Relaxed structures from a DFT study of these cases:
- (cyclopentadienyl)tris(dimethylamido)hafnium adsorbed on a full inhibitor layer of butylamine (bound by BuNH2 → C4H10N* + ½ H2; 2.5 per nm²) on bare Ru(0001)
- the reaction HfCp(NMe2)3 → C11H22HfN3* + H* (by C-H scission; HfCp(NMe2)3 = (cyclopentadienyl)tris(dimethylamido)hafnium) at a full inhibitor layer of butylamine (bound by BuNH2 → C4H10N* + ½ H2; 2.5 per nm²) on bare Ru(0001)
- the reaction [C4H9N]H* + HfCp(NMe2)3 → [C4H9N]Hf(C5H5)(NMe2)2* + HNMe2 (HfCp(NMe2)3 = (cyclopentadienyl)tris(dimethylamido)hafnium) at a full inhibitor layer of butylamine (bound by BuNH2 → C4H10N* + ½ H2; 2.5 per nm²) on bare Ru(0001)
- the reaction HfCp(NMe2)3 → Hf(C5H5)(NMe2)2* + NMe2* (HfCp(NMe2)3 = (cyclopentadienyl)tris(dimethylamido)hafnium) at a full inhibitor layer of butylamine (bound by BuNH2 → C4H10N* + ½ H2; 2.5 per nm²) on bare Ru(0001)
- (cyclopentadienyl)tris(dimethylamido)hafnium adsorbed on a full inhibitor layer of butylamine (bound by BuNH2 → C4H10N* + ½ H2; 2.5 per nm²), less one molecule per cell, on bare Ru(0001)
- the reaction HfCp(NMe2)3 → C11H22HfN3* + H* (by C-H scission; HfCp(NMe2)3 = (cyclopentadienyl)tris(dimethylamido)hafnium) at a full inhibitor layer of butylamine (bound by BuNH2 → C4H10N* + ½ H2; 2.5 per nm²), less one molecule per cell, on bare Ru(0001)

They can include metastable forms and reference structures, such as a clean host or a free molecule. Learned potentials proposed many of the starting structures, and made any amorphous part.

A slab (C27H63HfN7Ru100), relaxed in r2SCAN+rVV10 with the first 50 atoms held:
198
Lattice="13.485 0 0 -6.7425 11.6784 0 0 0 30" pbc="T T F"
Ru 0 1.557 6
Ru 2.697 1.557 6
Ru 5.394 1.557 6
Ru 8.091 1.557 6
Ru 10.788 1.557 6
Ru -1.349 3.893 6
Ru 1.348 3.893 6
Ru 4.045 3.893 6
Ru 6.742 3.893 6
Ru 9.439 3.893 6
Ru -2.697 6.229 6
Ru 0 6.229 6
Ru 2.697 6.229 6
Ru 5.394 6.229 6
Ru 8.091 6.229 6
Ru -4.046 8.564 6
Ru -1.349 8.564 6
Ru 1.348 8.564 6
Ru 4.045 8.564 6
Ru 6.742 8.564 6
Ru -5.394 10.9 6
Ru -2.697 10.9 6
Ru 0 10.9 6
Ru 2.697 10.9 6
Ru 5.394 10.9 6
Ru 1.348 0.779 8.126
Ru 4.045 0.779 8.126
Ru 6.742 0.779 8.126
Ru 9.439 0.779 8.126
Ru 12.136 0.779 8.126
Ru 0 3.114 8.126
Ru 2.697 3.114 8.126
Ru 5.394 3.114 8.126
Ru 8.091 3.114 8.126
Ru 10.788 3.114 8.126
Ru -1.349 5.45 8.126
Ru 1.348 5.45 8.126
Ru 4.045 5.45 8.126
Ru 6.742 5.45 8.126
Ru 9.439 5.45 8.126
Ru -2.697 7.786 8.126
Ru 0 7.786 8.126
Ru 2.697 7.786 8.126
Ru 5.394 7.786 8.126
Ru 8.091 7.786 8.126
Ru -4.046 10.121 8.126
Ru -1.349 10.121 8.126
Ru 1.348 10.121 8.126
Ru 4.045 10.121 8.126
Ru 6.742 10.121 8.126
Ru 10.791 1.552 10.246
Ru -1.349 3.891 10.242
Ru 6.743 3.9 10.235
Ru 0.001 6.227 10.249
Ru 2.696 6.241 10.247
Ru 5.397 6.233 10.244
Ru -4.046 8.56 10.248
Ru -1.352 8.57 10.249
Ru 1.358 8.564 10.237
Ru 4.045 8.559 10.247
Ru -2.694 10.904 10.234
Ru 2.696 10.906 10.246
Ru 5.398 10.913 10.248
Ru -0.007 1.551 10.25
Ru 2.702 1.558 10.259
Ru 5.394 1.553 10.262
Ru 8.094 1.559 10.266
Ru 1.345 3.891 10.256
Ru 4.048 3.893 10.263
Ru 9.435 3.898 10.26
Ru -2.694 6.226 10.256
Ru 8.088 6.221 10.251
Ru 6.743 8.562 10.26
Ru -5.397 10.904 10.251
Ru -0.01 10.898 10.258
Ru 1.352 0.791 12.34
Ru 4.044 0.803 12.293
Ru 9.45 0.777 12.294
Ru 0 3.148 12.296
Ru 2.713 3.12 12.293
Ru 5.372 3.113 12.289
Ru 8.099 3.101 12.289
Ru 10.796 3.114 12.289
Ru 1.33 5.419 12.293
Ru 4.027 5.436 12.31
Ru -1.318 5.454 12.296
Ru 9.459 5.464 12.346
Ru -2.67 7.785 12.285
Ru -0.013 7.767 12.272
Ru 5.415 7.804 12.281
Ru 8.074 7.81 12.293
Ru -4.049 10.101 12.289
Ru 1.382 10.115 12.277
Ru 4.042 10.109 12.295
Ru 6.745 10.084 12.283
Ru 6.751 0.761 12.353
Ru 12.119 0.786 12.379
Ru 6.754 5.448 12.373
Ru 2.701 7.774 12.369
Ru -1.368 10.114 12.363
H 3.83 5.642 14.252
N 6.729 0.581 14.531
C 12.264 0.743 14.548
N 1.226 0.864 14.507
H 10.825 3.143 14.545
C 6.946 5.41 14.538
N 9.392 5.645 14.519
H 1.45 7.048 14.525
C 2.494 7.414 14.494
H -4.048 10.02 14.548
C -1.195 10.092 14.522
H 7.803 3.415 14.629
H 8.065 7.259 14.635
H 4.237 9.748 14.553
H -0.201 9.638 14.675
H 5.702 11.352 14.743
H 7.611 0.135 14.778
H 4.69 0.375 14.848
H 2.052 1.361 14.833
H 0.006 2.536 14.752
H 6.049 3.486 14.762
H -3.293 6.207 14.796
H -2.261 8.248 14.819
H -5.441 11.586 14.844
H 10.135 0.688 14.887
H 6.75 1.519 14.921
H 9.534 4.721 14.918
H 6.04 5.906 14.903
C 8.128 6.226 15.018
H 1.839 9.409 14.96
C 0.002 1.476 15.057
C 6.97 3.988 15.098
C 3.348 6.279 15.08
C -1.14 11.492 15.096
C -2.178 9.229 15.316
C 11.026 1.136 15.356
H 1.966 4.875 15.395
C 2.543 8.672 15.37
C 10.813 2.63 15.526
C 3.896 9.339 15.519
C -3.563 9.815 15.521
H 3.6 3.099 15.561
H 4.222 6.693 15.588
H 4.68 8.649 15.843
H 9.852 2.838 16.007
N 2.656 5.38 15.96
H 11.601 3.093 16.125
H 8.17 6.306 16.119
H -4.222 9.124 16.052
H -3.529 10.753 16.083
H 0.049 1.459 16.161
H -0.119 4.98 16.215
H 3.857 10.167 16.23
H -1.06 11.477 16.2
H 3.313 1.51 16.34
H -1.752 9.025 16.312
H 11.094 0.694 16.364
H 4.906 2.239 16.402
C 3.831 2.486 16.435
H 2.169 8.44 16.382
H -1.291 6.28 16.477
C 7.073 3.86 16.621
H 1.011 6.948 16.725
H 7.118 2.811 16.932
H 7.964 4.351 17.021
C -0.521 5.665 16.963
H 6.194 4.302 17.095
N 0.559 6.494 17.515
H 5.374 6.507 17.506
N 3.464 3.138 17.66
H -0.976 5.082 17.763
H 1.193 2.205 17.949
H -0.79 8.091 17.92
Hf 2.596 4.988 18.011
H 3.354 8.174 18.071
C 4.691 6.419 18.339
H -0.447 2.664 18.449
C 0.017 7.527 18.401
C 3.619 7.291 18.632
H 3.341 1.291 18.69
H 0.805 8.223 18.683
H 4.904 2.109 18.826
C 3.815 2.283 18.775
C 0.614 2.649 18.759
N 1.102 3.975 19.065
C 4.705 5.397 19.316
H -0.385 7.065 19.303
H 5.397 4.571 19.359
H 0.673 1.978 19.633
H 3.492 2.714 19.724
C 2.971 6.809 19.791
H -0.73 4.6 19.956
C 0.349 4.505 20.179
C 3.641 5.638 20.215
H 2.12 7.258 20.278
H 0.707 5.489 20.478
H 0.42 3.845 21.06
H 3.376 5.029 21.067

A slab (C25H56HfN6Ru100), relaxed in r2SCAN+rVV10 with the first 50 atoms held:
188
Lattice="13.485 0 0 -6.7425 11.6784 0 0 0 30" pbc="T T F"
Ru 0 1.557 6
Ru 2.697 1.557 6
Ru 5.394 1.557 6
Ru 8.091 1.557 6
Ru 10.788 1.557 6
Ru -1.349 3.893 6
Ru 1.348 3.893 6
Ru 4.045 3.893 6
Ru 6.742 3.893 6
Ru 9.439 3.893 6
Ru -2.697 6.229 6
Ru 0 6.229 6
Ru 2.697 6.229 6
Ru 5.394 6.229 6
Ru 8.091 6.229 6
Ru -4.046 8.564 6
Ru -1.349 8.564 6
Ru 1.348 8.564 6
Ru 4.045 8.564 6
Ru 6.742 8.564 6
Ru -5.394 10.9 6
Ru -2.697 10.9 6
Ru 0 10.9 6
Ru 2.697 10.9 6
Ru 5.394 10.9 6
Ru 1.348 0.779 8.126
Ru 4.045 0.779 8.126
Ru 6.742 0.779 8.126
Ru 9.439 0.779 8.126
Ru 12.136 0.779 8.126
Ru 0 3.114 8.126
Ru 2.697 3.114 8.126
Ru 5.394 3.114 8.126
Ru 8.091 3.114 8.126
Ru 10.788 3.114 8.126
Ru -1.349 5.45 8.126
Ru 1.348 5.45 8.126
Ru 4.045 5.45 8.126
Ru 6.742 5.45 8.126
Ru 9.439 5.45 8.126
Ru -2.697 7.786 8.126
Ru 0 7.786 8.126
Ru 2.697 7.786 8.126
Ru 5.394 7.786 8.126
Ru 8.091 7.786 8.126
Ru -4.046 10.121 8.126
Ru -1.349 10.121 8.126
Ru 1.348 10.121 8.126
Ru 4.045 10.121 8.126
Ru 6.742 10.121 8.126
Ru 10.792 1.55 10.247
Ru -1.348 3.892 10.244
Ru 6.744 3.897 10.233
Ru 0 6.227 10.249
Ru 2.694 6.242 10.246
Ru 5.396 6.231 10.247
Ru 8.088 6.22 10.25
Ru -4.044 8.561 10.25
Ru 1.359 8.563 10.239
Ru 4.045 8.56 10.249
Ru -2.695 10.904 10.233
Ru 2.697 10.903 10.249
Ru 5.397 10.913 10.249
Ru -0.008 1.551 10.251
Ru 2.702 1.558 10.257
Ru 5.394 1.555 10.262
Ru 8.092 1.559 10.258
Ru 1.343 3.89 10.253
Ru 4.048 3.894 10.262
Ru 9.435 3.899 10.256
Ru -2.696 6.226 10.255
Ru -1.352 8.571 10.252
Ru 6.744 8.563 10.259
Ru -5.396 10.903 10.252
Ru -0.012 10.899 10.26
Ru 1.356 0.789 12.337
Ru 4.044 0.804 12.293
Ru 9.443 0.774 12.288
Ru 0 3.147 12.296
Ru 2.716 3.121 12.289
Ru 5.375 3.116 12.293
Ru 8.093 3.103 12.28
Ru 10.796 3.112 12.29
Ru 1.327 5.42 12.285
Ru 4.021 5.436 12.306
Ru -1.32 5.455 12.296
Ru 9.45 5.46 12.347
Ru -2.673 7.786 12.287
Ru -0.011 7.766 12.274
Ru 5.411 7.804 12.28
Ru 8.078 7.812 12.292
Ru -4.046 10.101 12.292
Ru 1.38 10.122 12.28
Ru 4.042 10.115 12.3
Ru 6.751 10.087 12.285
Ru 6.752 0.773 12.356
Ru 12.123 0.786 12.386
Ru 6.75 5.452 12.373
Ru 2.698 7.781 12.373
Ru -1.365 10.117 12.37
H 3.766 5.645 14.285
H 10.277 2.876 14.399
N 6.722 0.631 14.537
N 1.265 0.886 14.5
C 6.879 5.544 14.54
N 9.351 5.626 14.517
H 1.395 7.182 14.543
C 2.464 7.456 14.499
H 4.223 9.838 14.544
C -1.123 10.102 14.524
C 12.304 0.76 14.557
H 8.12 7.316 14.602
H -0.101 9.701 14.642
H -3.962 9.889 14.641
H 0.051 2.561 14.738
H 7.623 0.232 14.795
H 2.09 1.397 14.801
H 5.828 3.697 14.826
H -3.306 6.138 14.813
H 6.02 6.159 14.834
H -2.081 8.202 14.841
H 5.756 11.371 14.751
H 4.694 0.353 14.883
H 6.698 1.579 14.904
H 7.572 3.526 14.927
H 9.428 4.695 14.916
H -5.387 11.614 14.851
C 8.118 6.285 15.001
H 10.221 0.54 15.059
C 0.044 1.503 15.05
H 1.669 4.945 15.141
C 3.209 6.243 15.08
H 1.905 9.449 15.105
C -1.113 11.5 15.111
C 6.734 4.183 15.226
C -2.032 9.181 15.345
C 11.083 1.134 15.395
C 10.711 2.606 15.385
C 2.618 8.674 15.417
C 4 9.294 15.48
H 11.565 3.261 15.569
H 4.797 8.549 15.582
C -3.441 9.695 15.596
H 4.024 6.569 15.734
N 2.366 5.322 15.797
H 3.592 2.758 15.889
H 9.933 2.824 16.127
H 8.168 6.385 16.099
H -4.042 8.963 16.14
H 0.101 1.508 16.155
H -3.437 10.623 16.175
H -1.01 11.472 16.213
H -1.561 8.99 16.324
H 4.087 10.012 16.299
H 11.271 0.838 16.441
H 2.317 8.375 16.433
H 3.184 1.153 16.558
H -1.837 5.272 16.691
H -0.412 6.315 16.673
C 3.531 2.169 16.81
C 6.632 4.231 16.752
H 5.775 4.841 17.052
H 4.554 2.047 17.202
H 6.489 3.233 17.174
H 7.525 4.655 17.217
C -0.957 5.583 17.277
N -0.117 4.446 17.595
Hf 1.916 4.702 17.673
N 2.65 2.79 17.774
H -1.74 3.11 17.829
H 3.949 7.2 17.832
H -1.338 6.094 18.179
C -0.837 3.449 18.355
H 1.379 7.778 18.351
H -0.211 2.57 18.527
C 3.308 6.67 18.521
H 2.158 0.96 18.703
C 1.955 6.984 18.802
C 2.547 1.96 18.955
H -1.166 3.831 19.337
H 4.638 5.072 19.322
C 3.674 5.559 19.312
H 3.523 1.812 19.445
H 1.866 2.391 19.692
C 1.482 6.061 19.76
C 2.543 5.177 20.072
H 0.484 6.029 20.17
H 2.502 4.362 20.779

A slab (C23H53HfN6Ru100), relaxed in r2SCAN+rVV10 with the first 50 atoms held:
183
Lattice="13.485 0 0 -6.7425 11.6784 0 0 0 27.5" pbc="T T F"
Ru 0 1.557 6
Ru 2.697 1.557 6
Ru 5.394 1.557 6
Ru 8.091 1.557 6
Ru 10.788 1.557 6
Ru -1.349 3.893 6
Ru 1.348 3.893 6
Ru 4.045 3.893 6
Ru 6.742 3.893 6
Ru 9.439 3.893 6
Ru -2.697 6.229 6
Ru 0 6.229 6
Ru 2.697 6.229 6
Ru 5.394 6.229 6
Ru 8.091 6.229 6
Ru -4.046 8.564 6
Ru -1.349 8.564 6
Ru 1.348 8.564 6
Ru 4.045 8.564 6
Ru 6.742 8.564 6
Ru -5.394 10.9 6
Ru -2.697 10.9 6
Ru 0 10.9 6
Ru 2.697 10.9 6
Ru 5.394 10.9 6
Ru 1.348 0.779 8.126
Ru 4.045 0.779 8.126
Ru 6.742 0.779 8.126
Ru 9.439 0.779 8.126
Ru 12.136 0.779 8.126
Ru 0 3.114 8.126
Ru 2.697 3.114 8.126
Ru 5.394 3.114 8.126
Ru 8.091 3.114 8.126
Ru 10.788 3.114 8.126
Ru -1.349 5.45 8.126
Ru 1.348 5.45 8.126
Ru 4.045 5.45 8.126
Ru 6.742 5.45 8.126
Ru 9.439 5.45 8.126
Ru -2.697 7.786 8.126
Ru 0 7.786 8.126
Ru 2.697 7.786 8.126
Ru 5.394 7.786 8.126
Ru 8.091 7.786 8.126
Ru -4.046 10.121 8.126
Ru -1.349 10.121 8.126
Ru 1.348 10.121 8.126
Ru 4.045 10.121 8.126
Ru 6.742 10.121 8.126
Ru 10.788 1.553 10.243
Ru -1.343 3.892 10.235
Ru 1.342 3.894 10.24
Ru 4.044 3.897 10.245
Ru 6.749 3.9 10.229
Ru 0.005 6.224 10.242
Ru 2.687 6.231 10.245
Ru 5.398 6.229 10.24
Ru 1.355 8.562 10.234
Ru -2.694 10.904 10.234
Ru 2.695 10.901 10.238
Ru 5.395 10.917 10.249
Ru 5.395 1.55 10.259
Ru -0.007 1.551 10.259
Ru 2.7 1.554 10.266
Ru 8.092 1.562 10.262
Ru 9.432 3.896 10.255
Ru -2.695 6.227 10.256
Ru 8.09 6.221 10.253
Ru -4.044 8.561 10.252
Ru -1.351 8.572 10.256
Ru 4.05 8.566 10.252
Ru 6.745 8.563 10.268
Ru -5.394 10.903 10.252
Ru -0.009 10.899 10.26
Ru 1.351 0.781 12.344
Ru 4.049 0.806 12.292
Ru 6.753 0.774 12.35
Ru 9.452 0.773 12.288
Ru -0.029 3.139 12.289
Ru 2.707 3.086 12.276
Ru 5.384 3.107 12.277
Ru 8.099 3.105 12.285
Ru 10.802 3.112 12.286
Ru -1.34 5.438 12.287
Ru 4.042 5.42 12.297
Ru 9.462 5.456 12.344
Ru -2.674 7.789 12.285
Ru -0.023 7.773 12.265
Ru 5.421 7.83 12.283
Ru 8.086 7.81 12.292
Ru -4.042 10.097 12.292
Ru 1.387 10.125 12.276
Ru 4.038 10.138 12.294
Ru 6.739 10.083 12.289
Ru 12.123 0.785 12.386
Ru 1.326 5.438 12.449
Ru 6.763 5.449 12.378
Ru 2.709 7.81 12.405
Ru -1.362 10.121 12.379
C 3.558 7.043 14.342
C 3.576 5.553 14.391
N 6.776 0.623 14.53
N 1.239 0.782 14.524
C 2.146 5.117 14.453
N 9.407 5.596 14.519
C 1.294 6.308 14.502
C 2.166 7.513 14.488
C -1.106 10.119 14.539
C 12.276 0.63 14.557
H 10.753 2.97 14.621
C 6.944 5.468 14.55
H -3.94 9.956 14.616
H 7.706 3.452 14.747
H 8.149 7.258 14.657
H 4.417 7.627 14.659
H -0.09 9.697 14.665
H 5.718 11.229 14.701
H 7.673 0.194 14.753
H -0.011 2.422 14.834
H 5.963 3.568 14.776
H -3.256 6.126 14.798
H -5.413 11.489 14.813
H 4.751 0.386 14.914
H 10.158 0.503 14.903
H 2.068 1.269 14.857
H 6.794 1.566 14.906
H 1.851 4.16 14.865
H 9.518 4.66 14.9
H 4.359 5.02 14.928
H 6.085 6.044 14.917
H 0.294 6.329 14.915
H -2.108 8.242 14.872
H 1.867 8.454 14.941
C 8.169 6.22 15.03
C 0.008 1.353 15.101
C -1.062 11.517 15.126
C 6.874 4.063 15.155
C 11.033 0.965 15.386
C -2.042 9.227 15.362
C 10.773 2.449 15.595
C -3.441 9.774 15.585
H 3.662 3.243 15.798
H 9.81 2.617 16.089
H 8.22 6.286 16.131
H -4.069 9.065 16.132
H -3.429 10.715 16.143
H 0.054 1.29 16.205
H 11.55 2.928 16.196
H 3.695 9.218 16.232
H -0.938 11.486 16.227
H 11.119 0.49 16.378
H -1.59 9.043 16.352
H 5.435 8.968 16.419
Hf 2.747 6.325 16.602
C 6.887 3.983 16.684
H 2.534 2.469 16.931
C 3.38 3.175 16.852
C 4.462 8.869 16.929
H 6.788 2.949 17.029
H 7.813 4.378 17.109
H 6.055 4.555 17.104
H 0.039 5.237 17.144
H -0.93 6.722 17.069
H 4.223 2.716 17.389
N 3.036 4.465 17.411
N 4.217 7.507 17.367
C -0.117 6.214 17.614
N 1.108 6.988 17.618
H 0.196 8.895 17.784
H 4.469 9.564 17.782
H 6.228 7.121 17.904
C 5.214 7.096 18.336
C 0.938 8.257 18.29
H 1.884 8.8 18.324
H -0.478 6.031 18.638
H 5.023 6.079 18.681
C 2.73 4.322 18.828
H 1.907 3.61 18.993
H 5.217 7.761 19.212
H 2.436 5.28 19.263
H 0.589 8.12 19.326
H 3.601 3.949 19.387

A slab (C23H53HfN6Ru100), relaxed in r2SCAN+rVV10 with the first 50 atoms held:
183
Lattice="13.485 0 0 -6.7425 11.6784 0 0 0 27.5" pbc="T T F"
Ru 0 1.557 6
Ru 2.697 1.557 6
Ru 5.394 1.557 6
Ru 8.091 1.557 6
Ru 10.788 1.557 6
Ru -1.349 3.893 6
Ru 1.348 3.893 6
Ru 4.045 3.893 6
Ru 6.742 3.893 6
Ru 9.439 3.893 6
Ru -2.697 6.229 6
Ru 0 6.229 6
Ru 2.697 6.229 6
Ru 5.394 6.229 6
Ru 8.091 6.229 6
Ru -4.046 8.564 6
Ru -1.349 8.564 6
Ru 1.348 8.564 6
Ru 4.045 8.564 6
Ru 6.742 8.564 6
Ru -5.394 10.9 6
Ru -2.697 10.9 6
Ru 0 10.9 6
Ru 2.697 10.9 6
Ru 5.394 10.9 6
Ru 1.348 0.779 8.126
Ru 4.045 0.779 8.126
Ru 6.742 0.779 8.126
Ru 9.439 0.779 8.126
Ru 12.136 0.779 8.126
Ru 0 3.114 8.126
Ru 2.697 3.114 8.126
Ru 5.394 3.114 8.126
Ru 8.091 3.114 8.126
Ru 10.788 3.114 8.126
Ru -1.349 5.45 8.126
Ru 1.348 5.45 8.126
Ru 4.045 5.45 8.126
Ru 6.742 5.45 8.126
Ru 9.439 5.45 8.126
Ru -2.697 7.786 8.126
Ru 0 7.786 8.126
Ru 2.697 7.786 8.126
Ru 5.394 7.786 8.126
Ru 8.091 7.786 8.126
Ru -4.046 10.121 8.126
Ru -1.349 10.121 8.126
Ru 1.348 10.121 8.126
Ru 4.045 10.121 8.126
Ru 6.742 10.121 8.126
Ru 10.786 1.55 10.243
Ru -1.342 3.892 10.235
Ru 1.344 3.89 10.238
Ru 4.045 3.895 10.244
Ru 6.75 3.903 10.226
Ru 0.008 6.218 10.248
Ru 2.686 6.235 10.244
Ru 5.403 6.23 10.238
Ru -4.046 8.566 10.249
Ru 1.359 8.558 10.25
Ru -5.392 10.9 10.25
Ru -2.699 10.905 10.221
Ru 5.391 1.549 10.256
Ru -0.008 1.551 10.256
Ru 2.701 1.554 10.263
Ru 8.093 1.56 10.261
Ru 9.435 3.895 10.252
Ru -2.69 6.225 10.252
Ru 8.092 6.221 10.252
Ru -1.355 8.574 10.258
Ru 4.047 8.567 10.256
Ru 6.743 8.561 10.27
Ru -0.012 10.9 10.259
Ru 2.695 10.896 10.255
Ru 5.392 10.915 10.253
Ru 1.358 0.772 12.338
Ru 4.05 0.791 12.292
Ru 6.746 0.809 12.343
Ru 9.461 0.784 12.29
Ru -0.032 3.134 12.288
Ru 2.711 3.079 12.278
Ru 5.386 3.104 12.271
Ru 8.105 3.109 12.282
Ru 10.8 3.108 12.286
Ru -1.336 5.432 12.29
Ru 4.054 5.419 12.282
Ru 9.473 5.459 12.339
Ru -2.692 7.801 12.277
Ru -0.04 7.753 12.263
Ru 5.421 7.827 12.29
Ru 8.091 7.815 12.293
Ru -4.023 10.1 12.29
Ru 1.34 10.133 12.316
Ru 4.053 10.131 12.3
Ru 6.742 10.083 12.29
Ru 12.128 0.781 12.389
Ru 6.776 5.452 12.382
Ru 2.702 7.798 12.399
Ru -1.322 10.113 12.376
Ru 1.332 5.422 12.454
C 3.645 6.948 14.329
H 0.689 9.983 14.273
C 2.256 5.012 14.436
C 3.675 5.465 14.379
C -0.451 10.035 14.355
N 1.26 0.726 14.519
N 6.824 0.745 14.527
N 9.453 5.626 14.511
C 1.395 6.189 14.529
C 2.255 7.405 14.499
C 12.292 0.592 14.558
H 10.804 2.957 14.647
C 6.995 5.483 14.555
H 8.19 7.285 14.649
H 4.504 7.542 14.63
H -0.657 7.904 14.641
H 7.814 0.645 14.742
H 7.776 3.47 14.737
H 5.716 11.186 14.69
H 6.036 3.582 14.803
H 1.975 4.041 14.828
H -3.211 6.167 14.774
H -5.394 11.42 14.768
H 10.172 0.491 14.895
H 2.095 1.196 14.858
H 6.525 1.644 14.889
H 0.022 2.363 14.876
H 9.576 4.696 14.902
H 4.479 4.924 14.869
H 6.135 6.049 14.933
H -2.959 8.831 14.866
H 0.407 6.181 14.967
C 8.217 6.248 15.025
H 1.964 8.341 14.965
C 0.033 1.289 15.115
C -0.684 11.324 15.133
H -1.741 11.605 15.102
C 6.952 4.079 15.163
C -0.819 8.825 15.221
C 11.051 0.937 15.387
C 10.81 2.422 15.613
H 3.777 3.145 15.722
C -2.261 8.818 15.715
H 9.849 2.599 16.107
H 8.271 6.32 16.125
H -0.143 8.769 16.089
H 0.081 1.196 16.218
H 11.593 2.88 16.225
H 3.772 9.129 16.171
H -0.391 11.205 16.193
H -2.463 7.93 16.321
H -2.484 9.69 16.336
H 11.124 0.448 16.374
H 5.508 8.904 16.419
Hf 2.846 6.21 16.604
C 6.999 4 16.691
C 3.56 3.069 16.791
H 2.737 2.342 16.916
C 4.52 8.803 16.899
H 6.929 2.963 17.037
H 7.926 4.411 17.097
H 6.165 4.556 17.129
H 0.197 5.038 17.079
H 4.443 2.626 17.275
H -0.831 6.47 17.28
N 3.218 4.346 17.378
N 4.279 7.446 17.354
C 0.041 5.934 17.69
N 1.228 6.764 17.714
H 4.492 9.512 17.739
H 6.276 7.113 17.971
H 0.209 8.523 18.312
C 5.249 7.071 18.365
C 1.065 7.894 18.602
H 1.962 8.514 18.597
H -0.232 5.595 18.702
H 5.07 6.055 18.72
C 2.987 4.177 18.806
H 2.198 3.435 19
H 5.204 7.748 19.23
H 3.896 3.828 19.318
H 2.681 5.119 19.269
H 0.882 7.567 19.638

A slab (C12H30N3Ru100), relaxed in r2SCAN+rVV10 with the first 50 atoms held:
145
Lattice="13.485 0 0 -6.7425 11.6784 0 0 0 25" pbc="T T F"
Ru 0 1.557 6
Ru 2.697 1.557 6
Ru 5.394 1.557 6
Ru 8.091 1.557 6
Ru 10.788 1.557 6
Ru -1.349 3.893 6
Ru 1.348 3.893 6
Ru 4.045 3.893 6
Ru 6.742 3.893 6
Ru 9.439 3.893 6
Ru -2.697 6.229 6
Ru 0 6.229 6
Ru 2.697 6.229 6
Ru 5.394 6.229 6
Ru 8.091 6.229 6
Ru -4.046 8.564 6
Ru -1.349 8.564 6
Ru 1.348 8.564 6
Ru 4.045 8.564 6
Ru 6.742 8.564 6
Ru -5.394 10.9 6
Ru -2.697 10.9 6
Ru 0 10.9 6
Ru 2.697 10.9 6
Ru 5.394 10.9 6
Ru 1.348 0.779 8.126
Ru 4.045 0.779 8.126
Ru 6.742 0.779 8.126
Ru 9.439 0.779 8.126
Ru 12.136 0.779 8.126
Ru 0 3.114 8.126
Ru 2.697 3.114 8.126
Ru 5.394 3.114 8.126
Ru 8.091 3.114 8.126
Ru 10.788 3.114 8.126
Ru -1.349 5.45 8.126
Ru 1.348 5.45 8.126
Ru 4.045 5.45 8.126
Ru 6.742 5.45 8.126
Ru 9.439 5.45 8.126
Ru -2.697 7.786 8.126
Ru 0 7.786 8.126
Ru 2.697 7.786 8.126
Ru 5.394 7.786 8.126
Ru 8.091 7.786 8.126
Ru -4.046 10.121 8.126
Ru -1.349 10.121 8.126
Ru 1.348 10.121 8.126
Ru 4.045 10.121 8.126
Ru 6.742 10.121 8.126
Ru 10.79 1.552 10.245
Ru -1.346 3.894 10.244
Ru 1.345 3.892 10.249
Ru 6.745 3.899 10.232
Ru 5.394 6.229 10.242
Ru 8.087 6.223 10.248
Ru -1.35 8.57 10.245
Ru 1.348 8.564 10.243
Ru -2.693 10.903 10.236
Ru 2.694 10.903 10.247
Ru 5.395 10.911 10.245
Ru -0.004 1.554 10.252
Ru 2.7 1.557 10.259
Ru 5.392 1.553 10.26
Ru 8.093 1.558 10.264
Ru 4.041 3.897 10.252
Ru 9.434 3.898 10.257
Ru -2.693 6.228 10.259
Ru 0.003 6.228 10.258
Ru 2.698 6.228 10.253
Ru -4.045 8.561 10.252
Ru 4.045 8.563 10.259
Ru 6.74 8.562 10.259
Ru -5.397 10.905 10.253
Ru -0.01 10.897 10.256
Ru 1.352 0.79 12.344
Ru 4.042 0.804 12.293
Ru 6.748 0.77 12.349
Ru 9.451 0.777 12.292
Ru 2.717 3.135 12.297
Ru 5.364 3.126 12.285
Ru 8.1 3.103 12.283
Ru 10.795 3.113 12.29
Ru 0.001 3.152 12.293
Ru 4.026 5.446 12.297
Ru -1.318 5.453 12.299
Ru 1.353 5.452 12.316
Ru -2.674 7.792 12.287
Ru 0.011 7.757 12.289
Ru 2.7 7.787 12.305
Ru 5.378 7.802 12.294
Ru 8.083 7.809 12.291
Ru -4.048 10.1 12.294
Ru 1.386 10.101 12.286
Ru 4.04 10.095 12.299
Ru 6.737 10.08 12.29
Ru 12.127 0.782 12.369
Ru 6.739 5.449 12.363
Ru 9.45 5.461 12.35
Ru -1.36 10.115 12.372
N 6.738 0.623 14.524
C 12.261 0.648 14.534
N 1.228 0.841 14.521
C 6.857 5.457 14.529
N 9.326 5.602 14.524
C -1.141 10.119 14.53
H 10.8 3.026 14.573
H 8.05 7.257 14.641
H -3.98 9.956 14.592
H 7.604 3.433 14.736
H -0.126 9.704 14.663
H 5.704 11.251 14.698
H 7.626 0.189 14.772
H 10.128 0.55 14.814
H 2.033 1.376 14.838
H -0.05 2.46 14.813
H 5.852 3.582 14.758
H -3.347 6.126 14.838
H -2.141 8.24 14.844
H -5.388 11.564 14.845
H 4.703 0.393 14.867
H 6.753 1.566 14.901
H 9.424 4.662 14.899
H 5.972 6.018 14.855
C 8.073 6.219 15.016
C -0.022 1.392 15.081
C 6.776 4.055 15.134
C -1.115 11.522 15.103
C 10.997 0.997 15.325
C -2.08 9.222 15.341
C 10.755 2.483 15.536
C -3.481 9.767 15.561
H 9.769 2.663 15.978
H 8.112 6.289 16.117
H -4.112 9.057 16.1
H -3.471 10.705 16.123
H 0.017 1.336 16.184
H 11.507 2.939 16.184
H -1.016 11.503 16.205
H 11.039 0.513 16.315
H -1.63 9.028 16.328
C 6.778 3.987 16.664
H 6.617 2.964 17.017
H 7.724 4.33 17.091
H 5.981 4.61 17.075
